Relaxed structures: Fd-3m PrPt2(100) on P4/nmm SrHBr(001)

5 cells of PrPt2(100) on 8 of SrHBr(001), with [031] along [110]; the film is strained by −3.0% and −3.0% in the plane and +4.0% along its normal. The learned potential PET-MAD placed the film on the substrate, for up to three pairs of terminations. DFT then relaxed up to 6 Å on each side of the interface, with the rest of the substrate held and the rest of the film rigid, and the same atoms of each slab alone.

The strained slab of Fd-3m PrPt2(100) alone (30 Pr and 60 Pt atoms), relaxed in r2SCAN+rVV10:
90
Lattice="8.4264 8.4264 0 -8.4264 8.4264 0 0 0 25.6" pbc="T T F"
Pr 2.24 6.561 6.826
Pr -2.253 11.311 7.823
Pr 3.194 10.454 7.935
Pt 1.195 4.383 8.044
Pr -6.92 9.903 8.122
Pr -4.084 6.836 8.224
Pr 0.048 14.501 8.373
Pt 5.643 5.777 8.693
Pt 1.087 8.293 8.807
Pt -3.283 3.886 8.903
Pt 3.695 7.505 8.932
Pt -0.88 2.961 9.044
Pt -1.49 8.799 8.958
Pt -4.218 9.738 9.01
Pt 2.432 13.066 9.053
Pr -0.849 5.923 9.51
Pr 3.553 4.244 9.718
Pr 5.915 9.15 9.745
Pt -6.404 7.61 9.828
Pr 0.538 10.982 10.045
Pt -1.471 13.006 10.705
Pt 0.243 1.215 10.872
Pt -4.073 5.532 10.939
Pt 1.778 6.418 10.912
Pt -3.205 7.987 10.937
Pt -2.422 10.565 10.945
Pt 3.557 11.387 10.948
Pt 0.924 3.803 10.965
Pt 2.696 8.92 10.954
Pt -0.714 15.563 11.01
Pr -1.987 3.441 11.838
Pr 4.799 6.718 11.832
Pr -5.388 9.934 11.762
Pr 1.465 13.712 11.812
Pr -0.335 8.408 11.903
Pt 2.687 4.655 12.875
Pt -2.351 6.331 12.897
Pt 6.882 8.924 12.92
Pt 4.362 9.7 12.918
Pt 1.831 10.589 12.937
Pt -0.686 11.463 12.896
Pt -3.224 12.27 12.897
Pt 0.171 5.522 12.951
Pt -4.865 7.196 12.987
Pt -7.44 8.06 12.955
Pr 0.559 2.575 13.905
Pr 2.245 7.63 13.905
Pr -2.811 9.316 13.905
Pr 3.93 12.686 13.905
Pr -1.126 14.371 13.905
Pt -1.549 4.686 14.892
Pt 4.348 5.522 14.891
Pt -0.708 7.207 14.891
Pt 5.193 8.057 14.892
Pt -5.764 8.893 14.891
Pt 0.137 9.742 14.892
Pt 6.033 10.578 14.891
Pt -4.919 11.427 14.892
Pt 0.977 12.263 14.891
Pt 1.822 14.798 14.892
Pr 1.4 5.104 16.062
Pr -3.656 6.79 16.062
Pr 8.141 8.475 16.062
Pr 3.085 10.16 16.062
Pr -1.971 11.846 16.062
Pt 1.837 2.146 16.869
Pt -0.715 2.998 16.861
Pt -3.219 3.831 16.869
Pt 6.026 6.368 16.861
Pt 3.522 7.202 16.869
Pt 0.97 8.054 16.861
Pt -1.534 8.887 16.869
Pt -4.086 9.739 16.861
Pt 2.655 13.11 16.861
Pt 0.152 13.943 16.869
Pr 3.925 4.271 18.595
Pr -1.131 5.956 18.595
Pr -6.187 7.641 18.595
Pr 5.61 9.326 18.595
Pr 0.555 11.012 18.595
Pt 0.126 1.29 18.803
Pt 0.991 3.879 18.794
Pt -4.065 5.565 18.794
Pt 1.811 6.346 18.803
Pt -3.245 8.031 18.803
Pt 2.676 8.935 18.794
Pt -2.38 10.62 18.794
Pt 3.496 11.402 18.803
Pt -1.56 13.087 18.803
Pt -0.694 15.676 18.794
